Relaxed crystal structures

Sr3NiTa2O9 (P-3m1), relaxed in r2SCAN+U:
{"group": "P-3m1", "cell": {"a": 5.644, "c": 6.951}, "sites": [["Sr", "1a", 0, 0, 0], ["Sr", "2d", "1/3", "2/3", 0.3401], ["Ni", "1b", 0, 0, 0.5], ["Ta", "2d", "1/3", "2/3", 0.8214], ["O", "3e", 0.5, 0, 0], ["O", "6i", 0.169, 0.831, 0.6722]]}

Sr2NiTaO6 (C2/c), relaxed in r2SCAN+U:
{"group": "C2/c", "cell": {"a": 9.556, "b": 5.583, "c": 11.183, "beta": 125.87}, "sites": [["Sr", "8f", 0.2499, -0.0038, 0.3746], ["Ni", "4a", 0, 0, 0], ["Ta", "4e", 0, 0.4919, 0.25], ["O", "8f", 0.9796, 0.7308, 0.1161], ["O", "8f", 0.9869, 0.2322, 0.1182], ["O", "8f", 0.2464, -0.0149, 0.1404]]}

Sr4NiTaO8 (Cmcm), relaxed in r2SCAN+U:
{"group": "Cmcm", "cell": {"a": 12.488, "b": 5.57, "c": 11.095}, "sites": [["Sr", "8e", 0.3536, 0, 0], ["Sr", "8g", 0.3575, 0.4907, 0.25], ["Ni", "4a", 0, 0, 0], ["Ta", "4c", 0, 0.4892, 0.25], ["O", "8f", 0, 0.7334, 0.1261], ["O", "8f", 0, 0.2375, 0.1253], ["O", "8e", 0.1567, 0, 0], ["O", "8g", 0.1616, 0.4871, 0.25]]}

Sr3NiTaO7 (Cmcm), relaxed in r2SCAN+U:
{"group": "Cmcm", "cell": {"a": 5.591, "b": 20.061, "c": 5.6}, "sites": [["Sr", "4c", 0, 0.7497, 0.25], ["Sr", "4c", 0, 0.9323, 0.25], ["Sr", "4c", 0, 0.5656, 0.25], ["Ni", "4c", 0, 0.3484, 0.25], ["Ta", "4c", 0, 0.1542, 0.25], ["O", "4c", 0, 0.2532, 0.25], ["O", "4c", 0, 0.4429, 0.25], ["O", "4c", 0, 0.0544, 0.25], ["O", "16h", 0.2517, 0.3463, 0.5024]]}

Sr4NiTaO8 (P4/nmm), relaxed in r2SCAN+U:
{"group": "P4/nmm", "origin": 2, "cell": {"a": 5.548, "c": 12.596}, "sites": [["Sr", "2a", 0.75, 0.25, 0], ["Sr", "4f", 0.75, 0.25, 0.2962], ["Sr", "2c", 0.25, 0.25, 0.4966], ["Ni", "2c", 0.25, 0.25, 0.1569], ["Ta", "2c", 0.25, 0.25, 0.8472], ["O", "2c", 0.25, 0.25, 0.0051], ["O", "2c", 0.25, 0.25, 0.3066], ["O", "2c", 0.25, 0.25, 0.6874], ["O", "8j", 0.5014, 0.5014, 0.1543], ["O", "2b", 0.75, 0.25, 0.5]]}

Sr4NiTaO8 (Imma), relaxed in r2SCAN+U:
{"group": "Imma", "cell": {"a": 12.553, "b": 5.552, "c": 11.128}, "sites": [["Sr", "8i", 0.3514, 0.25, 0.1342], ["Sr", "8i", 0.3594, 0.25, 0.6103], ["Ni", "4e", 0, 0.25, 0.1239], ["Ta", "4e", 0, 0.25, 0.6308], ["O", "4a", 0, 0, 0], ["O", "4b", 0, 0, 0.5], ["O", "8h", 0, 0.0004, 0.2509], ["O", "8i", 0.1597, 0.25, 0.1253], ["O", "8i", 0.159, 0.25, 0.6193]]}
